Relaxed structures: P-43m Cu3TaSe4(110) on F-43m ZnSe(110)

1 cell of Cu3TaSe4(110) on 2 of ZnSe(110), with [001] along [001]; the film is strained by +0.4% and +0.4% in the plane and −0.2% along its normal. The learned potential PET-MAD placed the film on the substrate, for up to three pairs of terminations. DFT then relaxed up to 6 Å on each side of the interface, with the rest of the substrate held and the rest of the film rigid, and the same atoms of each slab alone.

The interface (15 Cu, 40 Se, 5 Ta and 20 Zn atoms), relaxed in r2SCAN+rVV10:
80
Lattice="0 5.6447 0 -7.9828 0 0 0 0 53.76" pbc="T T F"
Se -3.995 4.357 6.902
Se -0.003 4.357 6.902
Zn -5.992 3.236 7.534
Zn -2 3.236 7.534
Zn -3.991 5.633 8.97
Zn 0.001 5.633 8.97
Se -5.988 1.408 9.072
Se -1.996 1.408 9.072
Se -3.991 4.252 11.027
Se 0 4.252 11.027
Zn -5.986 2.833 11.07
Zn -1.994 2.833 11.07
Zn -3.991 0 13.04
Zn 0 0 13.04
Se -5.987 1.411 13.04
Se -1.996 1.411 13.04
Zn -5.987 2.822 15.035
Zn -1.996 2.822 15.035
Se -3.991 4.234 15.035
Se 0 4.234 15.035
Zn -3.991 0 17.031
Zn 0 0 17.031
Se -5.987 1.411 17.031
Se -1.996 1.411 17.031
Zn -5.987 2.822 19.027
Zn -1.996 2.822 19.027
Se -3.991 4.234 19.027
Se 0 4.234 19.027
Zn -7.979 0.007 21.004
Zn -3.996 0.013 21.009
Se -5.988 1.423 21.032
Se -1.995 1.421 21.028
Zn -2.03 2.849 23.034
Se -7.968 4.204 22.988
Se -4.01 4.25 23.007
Zn -5.954 2.766 23.095
Zn -7.865 0.343 24.557
Zn -4.082 0.156 24.871
Se -1.978 1.424 25.005
Se -5.984 1.575 25.194
Cu -2.451 2.605 26.945
Se -4.04 4.362 26.996
Cu -4.125 0.134 29.033
Se -2.136 1.521 29.032
Se -6.093 1.551 28.99
Ta -4.144 2.958 29
Cu -6.125 2.917 30.981
Cu -2.157 2.964 30.996
Se -0.141 4.344 30.968
Se -4.147 4.357 31.007
Cu -0.146 0.105 32.965
Se -6.134 1.517 32.963
Se -2.139 1.511 32.964
Ta -0.144 2.93 32.962
Cu -6.128 2.934 34.946
Cu -2.133 2.932 34.945
Se -4.128 4.341 34.93
Se -0.139 4.341 34.961
Cu -4.138 0.105 36.93
Se -6.13 1.511 36.929
Se -2.143 1.517 36.929
Ta -4.135 2.93 36.927
Cu -6.125 2.932 38.911
Cu -2.136 2.934 38.912
Se -4.131 4.341 38.926
Se -0.137 4.341 38.896
Cu -0.146 0.105 40.896
Se -6.134 1.517 40.894
Se -2.139 1.511 40.895
Ta -0.144 2.93 40.893
Cu -2.166 2.978 42.837
Cu -6.16 2.879 42.902
Se -4.178 4.324 42.884
Se -0.145 4.342 42.888
Cu -4.11 0.111 44.849
Se -2.09 1.509 44.768
Se -6.094 1.513 44.907
Ta -4.15 2.93 44.896
Cu -2.044 3.174 46.387
Se -3.934 4.404 46.863

The strained slab of P-43m Cu3TaSe4(110) alone (15 Cu, 20 Se and 5 Ta atoms), relaxed in r2SCAN+rVV10:
40
Lattice="0 5.6447 0 -7.9828 0 0 0 0 33.6" pbc="T T F"
Se -3.967 4.378 6.87
Cu -2.086 3.107 7.294
Se -6.089 1.519 8.812
Cu -4.106 0.106 8.877
Ta -4.139 2.929 8.857
Se -2.083 1.494 8.961
Cu -6.141 2.88 10.82
Se -0.144 4.332 10.841
Cu -2.175 2.965 10.884
Se -4.173 4.336 10.865
Cu -0.146 0.095 12.836
Se -6.134 1.506 12.835
Se -2.139 1.5 12.835
Ta -0.144 2.919 12.833
Cu -6.128 2.923 14.818
Cu -2.133 2.921 14.817
Se -4.128 4.33 14.802
Se -0.139 4.33 14.832
Cu -4.138 0.095 16.802
Se -6.13 1.5 16.801
Se -2.143 1.506 16.801
Ta -4.135 2.919 16.799
Cu -6.125 2.921 18.783
Cu -2.136 2.923 18.783
Se -4.131 4.33 18.798
Se -0.137 4.33 18.768
Cu -0.146 0.095 20.767
Se -6.134 1.506 20.766
Se -2.139 1.5 20.766
Ta -0.144 2.919 20.764
Cu -2.166 2.968 22.708
Cu -6.16 2.869 22.774
Se -4.178 4.313 22.756
Se -0.145 4.332 22.759
Se -2.09 1.499 24.64
Cu -4.11 0.1 24.721
Se -6.094 1.503 24.779
Ta -4.15 2.919 24.768
Cu -2.044 3.163 26.259
Se -3.934 4.393 26.735
